Relaxed surfaces of Ra3AcRhO6 (R-3c)

Miller indices refer to the conventional cell with roughly a = 10.7 Å, c = 12.3 Å. A slab's termination, or an adsorbate's site, needn't be the most stable one. Unless it was free, the lattice is the bulk crystal's, which may come from another functional.

A (21-34) slab (10 Ac, 60 O, 30 Ra and 10 Rh atoms), relaxed in r2SCAN with the first 48 atoms held:
110
Lattice="7.3915 0 0 0.5652 23.6338 0 0 0 28.8129" pbc="T T F"
Ac 1.141 4.059 12.1
Rh 3.131 9.967 12.1
Ac 5.12 15.876 12.1
Rh 7.109 21.784 12.1
O 5.089 22.499 12.236
O 3.302 2.832 12.312
Ra 1.996 0.215 12.355
O 3.689 7.917 12.403
O 5.15 10.52 12.573
O 6.268 13.723 12.616
Ra 4.837 5.305 12.699
Ra 5.692 1.461 12.954
O 7.28 16.477 13.19
O 6.655 20.075 13.316
Ra 0.287 11.457 13.553
Ra 1.141 7.613 13.808
O 0.828 2.398 13.933
O 7.668 22.829 13.89
O 2.289 5.001 14.103
O 2.677 10.086 14.195
Ra 3.982 12.703 14.151
O 1.454 14.053 14.271
Rh 2.848 2.951 14.406
Ac 4.837 8.859 14.406
Rh 6.826 14.768 14.406
Ac 1.424 20.676 14.406
O 4.807 15.482 14.542
O 3.584 19.45 14.618
O 3.407 0.9 14.71
Ra 2.279 16.832 14.662
O 4.868 3.503 14.879
O 5.985 6.707 14.923
Ra 5.12 21.922 15.005
Ra 5.974 18.078 15.26
O 6.998 9.46 15.496
O 6.372 13.058 15.623
Ra 7.396 4.44 15.859
Ra 0.859 0.596 16.114
O 7.385 15.812 16.197
O 1.111 19.016 16.24
O 2.572 21.618 16.409
O 2.394 3.069 16.501
Ra 3.7 5.686 16.458
O 1.172 7.036 16.577
Ac 4.554 1.842 16.713
Rh 6.544 7.751 16.713
Ac 1.141 13.659 16.713
Rh 3.131 19.568 16.713
O 5.417 1.182 8.526
Ra 0.37 1.775 9.049
O 6.814 10.345 9.134
Ra 1.609 21.43 9.339
Ra 3.971 3.169 9.481
Ac 1.478 11.152 9.59
O 2.675 19.039 9.641
O 2.522 0.087 9.718
O 1.445 4.336 9.724
Ac 5.359 22.915 9.689
O 7.685 13.081 9.909
Rh 6.818 5.123 10.006
O 4.937 5.736 9.966
Rh 3.489 17.255 9.996
Ra 2.492 7.31 10.058
O 3.585 9.763 10.113
Ra 5.257 12.353 10.189
O 3.861 15.244 10.158
O 6.616 20.821 10.314
O 5.311 17.72 10.45
Ra 6.012 8.604 10.652
O 6.358 3.32 10.889
O 7.473 23.48 10.888
Ra 7.774 18.513 11.208
O 0.267 6.33 11.443
Ra 1.462 14.517 11.533
O 1.19 9.46 11.563
O 2.592 11.938 11.791
Ra 4.25 19.851 11.835
O 2.863 17.247 11.857
O 1.709 21.083 11.93
O 4.552 8.452 16.883
Ra 2.011 9.685 16.978
O 3.398 12.289 16.956
O 3.669 17.598 17.022
O 5.071 20.075 17.25
Ra 4.799 15.018 17.28
O 5.994 23.205 17.37
Ra 5.879 11.022 17.605
O 6.729 2.581 17.924
O 6.179 6.056 17.925
Ra 7.641 20.931 18.161
O 0.95 11.815 18.363
O 7.036 8.715 18.499
Ra 1.004 17.182 18.623
O 2.4 14.292 18.655
O 2.676 19.772 18.7
O 0.759 0.165 18.847
Rh 6.269 0.778 18.806
Rh 2.772 12.281 18.816
Ra 3.769 22.225 18.755
O 5.968 16.454 18.903
O 4.251 1.565 19.089
O 3.174 5.815 19.095
Ac 0.902 6.62 19.124
O 3.586 10.496 19.172
Ac 4.783 18.383 19.223
Ra 1.725 2.733 19.332
Ra 4.652 8.105 19.474
O 6.839 19.19 19.679
Ra 5.326 4.126 19.764
O 0.278 4.719 20.287

A (10-14) slab (8 Ac, 48 O, 24 Ra and 8 Rh atoms), relaxed in r2SCAN with the first 32 atoms held:
88
Lattice="10.6511 0 0 0 12.9646 0 0 0 28.2015" pbc="T T F"
O 6.339 0.105 11.873
O 4.312 6.587 11.873
Ac 0 1.617 12.642
Ra 3.943 1.617 12.642
Rh 5.326 4.859 12.642
Ac 0 8.1 12.642
Ra 6.708 8.1 12.642
Rh 5.326 11.341 12.642
O 6.339 3.13 13.411
O 4.312 9.612 13.411
Ra 8.68 4.857 13.722
Ra 1.972 11.339 13.722
O 3.609 4.285 13.796
O 7.042 10.767 13.796
O 0.703 6.035 13.85
O 9.948 12.517 13.85
O 1.717 1.219 14.406
O 6.028 5.95 14.351
O 8.935 7.701 14.406
O 4.623 12.433 14.351
Ra 7.297 0.646 14.479
Ra 3.354 7.128 14.479
O 9.637 2.373 14.791
O 1.014 8.856 14.791
Rh 0 0.645 15.56
Ra 1.382 3.886 15.56
Ac 5.326 3.886 15.56
Rh 0 7.127 15.56
Ac 5.326 10.368 15.56
Ra 9.269 10.368 15.56
O 9.637 5.398 16.329
O 1.014 11.88 16.329
O 3.195 0.012 8.444
O 7.456 6.494 8.444
Ra 3.494 2.498 8.464
Ra 7.157 8.981 8.464
O 1.088 3.976 8.925
O 9.564 10.459 8.925
O 5.712 1.499 9.07
O 4.94 7.981 9.07
Ra 9.659 5.884 9.456
Ra 0.992 12.366 9.456
Ac 5.518 5.834 9.6
Ac 5.133 12.316 9.6
Rh 0.147 2.663 9.886
Rh 10.505 9.146 9.886
O 9.665 0.903 10.61
O 0.986 7.385 10.61
O 1.74 1.892 10.733
O 8.911 8.374 10.733
Ra 7.198 2.526 10.818
Ra 3.453 9.009 10.818
O 4.582 3.825 10.95
O 6.069 10.308 10.95
O 9.828 3.66 11.274
O 0.823 10.142 11.274
Ra 2.142 4.959 11.501
O 6.988 5.478 11.5
Ra 8.509 11.441 11.501
O 3.663 11.96 11.5
O 8.988 0.025 16.702
Ra 3.184 0.544 16.7
O 1.663 6.507 16.702
Ra 7.467 7.027 16.7
O 6.149 1.843 16.928
O 4.502 8.325 16.928
O 0.744 1.678 17.251
O 9.908 8.16 17.251
Ra 8.779 2.977 17.384
Ra 1.872 9.459 17.384
O 3.585 3.611 17.468
O 7.066 10.093 17.468
O 6.312 4.6 17.591
O 4.339 11.083 17.591
Rh 5.179 2.84 18.315
Rh 5.472 9.322 18.315
Ac 0.192 6.152 18.602
Ac 10.459 12.634 18.602
Ra 4.333 6.102 18.745
Ra 6.318 12.584 18.745
O 10.265 4.004 19.131
O 0.386 10.486 19.131
O 4.238 1.527 19.276
O 6.413 8.009 19.276
Ra 1.832 3.005 19.738
Ra 8.819 9.487 19.738
O 2.131 5.491 19.758
O 8.52 11.974 19.758
